Relaxed surfaces of IAg47S24 (P2/m)

Miller indices refer to the conventional cell with roughly a = 10.2 Å, b = 14.2 Å, c = 10.3 Å, beta = 93.8°. A slab's termination, or an adsorbate's site, needn't be the most stable one. Unless it was free, the lattice is the bulk crystal's, which may come from another functional.

A (101) slab (94 Ag, 2 I and 48 S atoms), relaxed in r2SCAN with the first 60 atoms held:
144
Lattice="14.1877 0 0 0 15.1467 0 0 0 28.0465" pbc="T T F"
Ag 7.094 1.524 11.531
Ag 7.094 9.186 11.533
Ag 2.382 9.632 11.536
Ag 11.805 9.632 11.536
Ag 2.358 1.582 11.585
Ag 11.83 1.582 11.585
Ag 0 3.373 12.213
Ag 4.819 3.503 12.25
Ag 9.368 3.503 12.25
I 0 7.314 12.241
Ag 4.685 7.314 12.241
Ag 9.502 7.314 12.241
Ag 4.819 11.125 12.232
Ag 9.368 11.125 12.232
Ag 0 14.887 12.241
Ag 4.72 14.887 12.241
Ag 9.468 14.887 12.241
Ag 0 11.255 12.269
Ag 2.382 4.996 12.946
Ag 11.805 4.996 12.946
Ag 7.094 5.442 12.949
Ag 2.358 13.046 12.897
Ag 11.83 13.046 12.897
Ag 7.094 13.104 12.951
S 4.725 5.432 13.733
S 9.463 5.432 13.733
S 4.725 13.014 13.746
S 9.463 13.014 13.746
S 0 5.154 13.838
S 0 13.09 13.825
S 7.094 1.749 14.235
S 7.094 9.327 14.234
S 2.398 9.389 14.208
S 11.789 9.389 14.208
S 2.386 1.693 14.282
S 11.802 1.693 14.282
Ag 0 1.662 14.97
Ag 4.742 9.361 15.048
Ag 9.446 9.361 15.048
Ag 0 9.484 14.995
Ag 4.748 1.722 15.096
Ag 9.44 1.722 15.096
Ag 2.37 3.657 15.745
Ag 7.094 3.657 15.745
Ag 11.817 3.657 15.745
Ag 2.367 7.5 15.702
Ag 11.82 7.5 15.702
Ag 2.412 11.23 15.745
Ag 7.094 11.23 15.745
Ag 11.775 11.23 15.745
Ag 7.094 15.005 15.737
Ag 7.094 7.455 15.753
Ag 2.367 14.961 15.788
Ag 11.82 14.961 15.788
Ag 4.748 5.592 16.394
Ag 9.44 5.592 16.394
Ag 4.742 13.1 16.442
Ag 9.446 13.1 16.442
Ag 0 5.652 16.52
Ag 0 12.977 16.495
S 2.372 1.673 7.111
S 11.816 1.673 7.111
S 7.094 1.731 7.198
S 7.094 9.307 7.197
S 2.375 9.216 7.26
S 11.813 9.216 7.26
Ag 0 1.753 7.82
Ag 4.724 1.726 7.919
Ag 9.464 1.726 7.919
Ag 0 9.23 7.88
Ag 4.743 9.285 7.977
Ag 9.444 9.285 7.977
Ag 2.393 3.492 8.644
Ag 11.795 3.492 8.644
Ag 7.094 3.56 8.726
Ag 7.094 7.484 8.746
Ag 7.094 11.132 8.73
Ag 2.363 15.038 8.697
Ag 11.825 15.038 8.697
Ag 7.094 15.062 8.748
Ag 2.367 7.374 8.782
Ag 11.821 7.374 8.782
Ag 2.364 11.08 8.763
Ag 11.824 11.08 8.763
Ag 0 4.952 9.559
Ag 4.734 12.76 9.618
Ag 9.453 12.76 9.618
Ag 0 12.857 9.608
Ag 4.736 5.147 9.66
Ag 9.451 5.147 9.66
S 2.369 5.38 10.122
S 11.818 5.38 10.122
S 7.094 5.525 10.131
S 2.371 13.096 10.107
S 7.094 13.098 10.132
S 11.817 13.096 10.107
S 0 1.544 10.661
S 4.722 1.622 10.744
S 9.466 1.622 10.744
S 0 9.476 10.669
S 4.725 9.205 10.761
S 9.462 9.205 10.761
S 7.094 5.546 17.24
S 2.39 5.609 17.194
S 11.798 5.609 17.194
S 7.094 13.117 17.246
S 2.378 13.068 17.286
S 11.81 13.068 17.286
S 0 2.002 17.713
S 4.728 9.105 17.845
S 9.459 9.105 17.845
S 0 9.231 17.753
S 4.708 1.53 17.904
S 9.48 1.53 17.904
Ag 7.094 1.926 18.252
Ag 2.372 2.204 18.301
Ag 11.815 2.204 18.301
Ag 2.367 9.542 18.311
Ag 7.094 9.487 18.286
Ag 11.821 9.542 18.311
Ag 0 3.869 19.199
Ag 4.74 7.141 19.229
Ag 9.448 7.141 19.229
Ag 0 7.337 19.219
Ag 0 11.123 19.223
Ag 4.711 14.68 19.25
Ag 9.476 14.68 19.25
Ag 4.763 3.5 19.294
Ag 9.425 3.5 19.294
Ag 4.767 11.036 19.277
Ag 9.421 11.036 19.277
I 0 15 19.585
Ag 7.094 5.345 20.055
Ag 2.367 5.426 20.063
Ag 11.821 5.426 20.063
Ag 2.383 12.577 20.081
Ag 11.805 12.577 20.081
Ag 7.094 12.807 20.052
S 4.731 5.339 20.8
S 9.457 5.339 20.8
S 0 5.596 20.837
S 4.736 12.861 20.805
S 9.451 12.861 20.805
S 0 12.788 20.929

A (101) slab (94 Ag, 2 I and 48 S atoms), relaxed in r2SCAN with the first 66 atoms held:
144
Lattice="14.1877 0 0 0 15.1467 0 0 0 28.4026" pbc="T T F"
S 0 2.16 11.013
S 0 9.371 11.027
S 4.725 1.882 11.118
S 9.463 1.882 11.118
S 4.725 9.446 11.106
S 9.463 9.446 11.106
Ag 7.094 1.872 11.903
Ag 2.382 2.318 11.905
Ag 11.805 2.318 11.905
Ag 7.094 9.357 11.901
Ag 2.358 9.414 11.955
Ag 11.83 9.414 11.955
I 0 0 12.611
Ag 4.685 0 12.611
Ag 9.502 0 12.611
Ag 4.819 3.811 12.602
Ag 9.368 3.811 12.602
Ag 0 3.941 12.639
Ag 0 7.573 12.611
Ag 4.72 7.573 12.611
Ag 9.468 7.573 12.611
Ag 0 11.206 12.583
Ag 4.819 11.336 12.62
Ag 9.368 11.336 12.62
Ag 2.358 5.732 13.267
Ag 11.83 5.732 13.267
Ag 7.094 5.79 13.32
Ag 2.382 12.829 13.316
Ag 11.805 12.829 13.316
Ag 7.094 13.275 13.319
S 4.725 5.701 14.115
S 9.463 5.701 14.115
S 4.725 13.265 14.103
S 9.463 13.265 14.103
S 0 5.776 14.194
S 0 12.987 14.208
S 7.094 2.013 14.604
S 2.398 2.075 14.578
S 11.789 2.075 14.578
S 7.094 9.581 14.604
S 2.386 9.526 14.652
S 11.802 9.526 14.652
Ag 0 9.495 15.34
Ag 4.742 2.047 15.418
Ag 9.446 2.047 15.418
Ag 0 2.17 15.365
Ag 4.748 9.555 15.466
Ag 9.44 9.555 15.466
Ag 7.094 0.141 16.123
Ag 2.367 0.186 16.072
Ag 11.82 0.186 16.072
Ag 2.412 3.916 16.115
Ag 7.094 3.916 16.115
Ag 11.775 3.916 16.115
Ag 7.094 7.692 16.107
Ag 2.37 11.49 16.115
Ag 7.094 11.49 16.115
Ag 11.817 11.49 16.115
Ag 2.367 7.647 16.158
Ag 11.82 7.647 16.158
Ag 4.742 5.786 16.811
Ag 9.446 5.786 16.811
Ag 4.748 13.424 16.763
Ag 9.44 13.424 16.763
Ag 0 5.663 16.865
Ag 0 13.485 16.89
S 2.37 9.241 7.505
S 11.817 9.241 7.505
S 7.094 2.056 7.565
S 7.094 9.59 7.587
S 2.44 1.586 7.657
S 11.748 1.586 7.657
S 0 4.31 7.656
Ag 0 1.777 7.949
Ag 0 9.052 8.21
Ag 4.725 9.384 8.269
Ag 9.463 9.384 8.269
Ag 4.749 2.019 8.403
Ag 9.439 2.019 8.403
Ag 2.146 3.604 9.016
Ag 12.041 3.604 9.016
Ag 7.094 0.211 9.095
Ag 7.094 3.854 9.125
Ag 2.48 7.496 9.124
Ag 11.707 7.496 9.124
Ag 7.094 7.759 9.13
Ag 2.329 11.043 9.068
Ag 11.859 11.043 9.068
Ag 7.094 11.409 9.125
Ag 2.366 14.944 9.199
Ag 11.822 14.944 9.199
Ag 0 6.125 9.395
Ag 0 13.111 9.949
Ag 4.734 13.084 10.038
Ag 9.453 13.084 10.038
Ag 4.721 5.615 10.107
Ag 9.466 5.615 10.107
S 2.368 5.551 10.543
S 11.82 5.551 10.543
S 7.094 5.804 10.527
S 2.371 12.947 10.524
S 11.816 12.947 10.524
S 7.094 13.404 10.49
S 2.356 5.761 17.643
S 7.094 5.807 17.624
S 11.832 5.761 17.643
S 2.393 13.445 17.55
S 7.094 13.385 17.604
S 11.795 13.445 17.55
S 0 9.534 18.06
S 4.735 2.004 18.228
S 9.453 2.004 18.228
S 0 2.075 18.198
S 4.726 9.462 18.257
S 9.462 9.462 18.257
Ag 2.332 9.758 18.618
Ag 11.855 9.758 18.618
Ag 2.364 1.797 18.711
Ag 11.824 1.797 18.711
Ag 7.094 9.857 18.713
Ag 7.094 1.806 18.779
Ag 0 11.523 19.411
Ag 0 0.06 19.545
Ag 4.74 0.004 19.583
Ag 9.448 0.004 19.583
Ag 0 4.048 19.573
Ag 4.709 11.454 19.61
Ag 9.479 11.454 19.61
Ag 4.802 3.908 19.683
Ag 9.386 3.908 19.683
Ag 4.79 7.535 19.684
Ag 9.398 7.535 19.684
Ag 2.479 5.685 20.211
Ag 11.708 5.685 20.211
Ag 2.376 13.318 20.338
Ag 11.812 13.318 20.338
Ag 7.094 13.282 20.399
Ag 7.094 5.716 20.515
S 0 13.32 21.01
S 4.727 13.31 21.112
S 9.461 13.31 21.112
S 4.754 5.718 21.247
S 9.434 5.718 21.247
I 0 5.884 21.525

A (101) slab (94 Ag, 2 I and 48 S atoms), relaxed in r2SCAN with the first 66 atoms held:
144
Lattice="14.1877 0 0 0 15.1467 0 0 0 28.4026" pbc="T T F"
S 0 2.16 11.013
S 0 9.371 11.027
S 4.725 1.882 11.118
S 9.463 1.882 11.118
S 4.725 9.446 11.106
S 9.463 9.446 11.106
Ag 7.094 1.872 11.903
Ag 2.382 2.318 11.905
Ag 11.805 2.318 11.905
Ag 7.094 9.357 11.901
Ag 2.358 9.414 11.955
Ag 11.83 9.414 11.955
I 0 0 12.611
Ag 4.685 0 12.611
Ag 9.502 0 12.611
Ag 4.819 3.811 12.602
Ag 9.368 3.811 12.602
Ag 0 3.941 12.639
Ag 0 7.573 12.611
Ag 4.72 7.573 12.611
Ag 9.468 7.573 12.611
Ag 0 11.206 12.583
Ag 4.819 11.336 12.62
Ag 9.368 11.336 12.62
Ag 2.358 5.732 13.267
Ag 11.83 5.732 13.267
Ag 7.094 5.79 13.32
Ag 2.382 12.829 13.316
Ag 11.805 12.829 13.316
Ag 7.094 13.275 13.319
S 4.725 5.701 14.115
S 9.463 5.701 14.115
S 4.725 13.265 14.103
S 9.463 13.265 14.103
S 0 5.776 14.194
S 0 12.987 14.208
S 7.094 2.013 14.604
S 2.398 2.075 14.578
S 11.789 2.075 14.578
S 7.094 9.581 14.604
S 2.386 9.526 14.652
S 11.802 9.526 14.652
Ag 0 9.495 15.34
Ag 4.742 2.047 15.418
Ag 9.446 2.047 15.418
Ag 0 2.17 15.365
Ag 4.748 9.555 15.466
Ag 9.44 9.555 15.466
Ag 7.094 0.141 16.123
Ag 2.367 0.186 16.072
Ag 11.82 0.186 16.072
Ag 2.412 3.916 16.115
Ag 7.094 3.916 16.115
Ag 11.775 3.916 16.115
Ag 7.094 7.692 16.107
Ag 2.37 11.49 16.115
Ag 7.094 11.49 16.115
Ag 11.817 11.49 16.115
Ag 2.367 7.647 16.158
Ag 11.82 7.647 16.158
Ag 4.742 5.786 16.811
Ag 9.446 5.786 16.811
Ag 4.748 13.424 16.763
Ag 9.44 13.424 16.763
Ag 0 5.663 16.865
Ag 0 13.485 16.89
S 2.374 9.256 7.48
S 11.813 9.256 7.48
S 7.094 1.607 7.569
S 7.094 9.227 7.561
S 2.408 1.661 7.676
S 11.779 1.661 7.676
S 0 4.226 8.034
Ag 0 1.245 8.205
Ag 0 9.1 8.16
Ag 4.733 9.267 8.272
Ag 9.455 9.267 8.272
Ag 4.758 1.554 8.362
Ag 9.43 1.554 8.362
Ag 7.094 3.442 9.111
Ag 2.17 3.59 9.122
Ag 12.017 3.59 9.122
Ag 7.094 7.402 9.1
Ag 2.507 7.511 9.094
Ag 11.681 7.511 9.094
Ag 2.354 11.045 9.051
Ag 7.094 11.042 9.12
Ag 11.834 11.045 9.051
Ag 7.094 14.934 9.111
Ag 2.388 14.962 9.171
Ag 11.8 14.962 9.171
Ag 0 6.327 9.351
Ag 0 13.435 9.897
Ag 4.735 5.772 10.14
Ag 9.452 5.772 10.14
Ag 4.724 13.329 10.093
Ag 9.463 13.329 10.093
S 7.094 5.422 10.484
S 2.385 5.583 10.539
S 11.803 5.583 10.539
S 2.361 12.949 10.494
S 11.827 12.949 10.494
S 7.094 12.995 10.526
S 2.356 5.761 17.643
S 7.094 5.807 17.623
S 11.832 5.761 17.643
S 2.393 13.446 17.551
S 7.094 13.386 17.604
S 11.795 13.446 17.551
S 0 9.544 18.062
S 4.735 2.027 18.231
S 9.453 2.027 18.231
S 0 2.091 18.205
S 4.725 9.482 18.256
S 9.462 9.482 18.256
Ag 2.332 9.761 18.623
Ag 11.856 9.761 18.623
Ag 2.364 1.771 18.707
Ag 11.824 1.771 18.707
Ag 7.094 9.851 18.72
Ag 7.094 1.783 18.769
Ag 0 11.534 19.412
Ag 0 0.074 19.55
Ag 4.738 0.026 19.586
Ag 9.449 0.026 19.586
Ag 0 4.071 19.571
Ag 4.71 11.476 19.607
Ag 9.478 11.476 19.607
Ag 4.802 3.932 19.685
Ag 9.385 3.932 19.685
Ag 4.79 7.559 19.687
Ag 9.398 7.559 19.687
Ag 2.482 5.711 20.213
Ag 11.706 5.711 20.213
Ag 2.375 13.342 20.337
Ag 11.812 13.342 20.337
Ag 7.094 13.311 20.399
Ag 7.094 5.743 20.51
S 0 13.331 21.012
S 4.727 13.331 21.112
S 9.461 13.331 21.112
S 4.755 5.742 21.248
S 9.433 5.742 21.248
I 0 5.917 21.517

A (001) slab (94 Ag, 2 I and 48 S atoms), relaxed in r2SCAN with the first 78 atoms held:
144
Lattice="10.5104 0 0 0 14.1877 0 0 0 33.551" pbc="T T F"
Ag 5.801 2.358 11.261
Ag 5.722 7.094 11.259
Ag 5.801 11.83 11.261
Ag 1.615 0 12.225
Ag 1.485 4.748 12.171
Ag 1.485 9.44 12.171
S 2.05 2.386 12.758
S 2.041 7.094 12.83
S 2.05 11.802 12.758
Ag 4.866 0 12.977
Ag 10.122 2.37 12.977
Ag 4.866 4.72 12.977
Ag 10.122 7.094 12.977
Ag 4.866 9.468 12.977
Ag 10.122 11.817 12.977
S 7.692 7.094 13.124
S 7.683 2.386 13.196
S 7.683 11.802 13.196
Ag 8.118 0 13.73
Ag 8.247 4.748 13.784
Ag 8.247 9.44 13.784
Ag 3.932 2.358 14.694
Ag 4.01 7.094 14.695
Ag 3.932 11.83 14.694
S 4.474 4.725 15.347
S 4.474 9.463 15.347
Ag 2.178 0 15.42
S 4.583 0 15.356
S 10.277 0 15.396
Ag 2.057 4.819 15.479
Ag 7.286 7.094 15.504
Ag 2.057 9.368 15.479
Ag 7.286 2.367 15.572
Ag 7.286 11.82 15.572
S 10.14 4.725 15.66
S 10.14 9.463 15.66
Ag 0.479 2.382 15.956
Ag 0.479 11.805 15.956
Ag 0.145 7.094 16.251
Ag 6.335 4.742 17.3
Ag 6.335 9.446 17.3
Ag 6.279 0 17.422
S 6.874 2.398 17.945
S 6.904 7.094 17.884
S 6.874 11.789 17.945
I 9.733 0 18.027
Ag 4.478 2.412 18.027
Ag 9.733 4.685 18.027
Ag 4.478 7.094 18.027
Ag 9.733 9.502 18.027
Ag 4.478 11.775 18.027
S 2.081 2.398 18.109
S 2.081 11.789 18.109
S 2.051 7.094 18.17
Ag 2.676 0 18.632
Ag 2.62 4.742 18.754
Ag 2.62 9.446 18.754
Ag 8.81 7.094 19.803
Ag 8.476 2.382 20.098
Ag 8.476 11.805 20.098
S 9.325 4.725 20.394
S 9.325 9.463 20.394
Ag 1.669 2.367 20.482
Ag 1.669 11.82 20.482
Ag 6.777 0 20.634
Ag 6.898 4.819 20.575
Ag 1.669 7.094 20.55
Ag 6.898 9.368 20.575
S 4.372 0 20.698
S 9.188 0 20.658
S 4.481 4.725 20.707
S 4.481 9.463 20.707
Ag 5.023 2.358 21.36
Ag 4.945 7.094 21.359
Ag 5.023 11.83 21.36
Ag 0.837 0 22.324
Ag 0.708 4.748 22.27
Ag 0.708 9.44 22.27
S 7.563 7.094 7.162
Ag 7.094 4.762 7.637
Ag 7.094 9.426 7.637
Ag 7.034 0 7.655
S 7.602 2.374 7.737
Ag 5.233 7.094 7.715
S 7.602 11.813 7.737
I 0.03 0 7.915
S 2.845 2.423 7.967
Ag 5.254 2.44 8.036
S 2.828 7.094 8.029
Ag 5.254 11.748 8.036
S 2.845 11.764 7.967
Ag 3.611 4.8 8.459
Ag 3.611 9.388 8.459
Ag 3.335 0 8.615
Ag 0.969 3.754 8.894
Ag 0.969 10.434 8.894
Ag 9.045 7.094 9.19
Ag 8.979 2.551 9.881
Ag 8.979 11.637 9.881
S 10.068 0 10.305
Ag 2.794 2.273 10.444
S 10.019 4.936 10.371
Ag 2.529 7.094 10.432
S 10.019 9.252 10.371
Ag 2.794 11.914 10.444
Ag 7.646 0 10.544
S 5.202 0 10.612
S 5.205 4.715 10.628
Ag 7.611 4.926 10.575
Ag 7.611 9.262 10.575
S 5.205 9.473 10.628
S 1.293 2.375 22.836
S 1.293 11.813 22.836
S 1.371 7.094 22.912
Ag 9.384 2.477 23.041
Ag 9.479 7.094 23.011
Ag 9.384 11.711 23.041
Ag 3.688 0 23.075
Ag 4.02 4.786 23.105
S 7.074 7.094 23.091
Ag 4.02 9.402 23.105
S 6.987 2.632 23.188
S 6.987 11.556 23.188
Ag 7.938 0 23.547
Ag 7.961 4.888 24.135
Ag 7.961 9.3 24.135
Ag 5.172 7.094 24.586
Ag 5.604 1.448 24.688
Ag 2.99 2.513 24.739
Ag 2.99 11.675 24.739
Ag 5.604 12.739 24.688
Ag 1.47 0 25.338
Ag 2.543 7.094 25.301
S 3.715 4.821 25.525
S 3.715 9.366 25.525
S 9.598 0 25.566
S 3.891 0 25.695
Ag 1.287 4.66 25.753
Ag 1.287 9.528 25.753
Ag 9.944 2.363 25.928
Ag 9.944 11.825 25.928
Ag 10.003 7.094 25.958
S 9.454 4.717 26.193
S 9.454 9.471 26.193
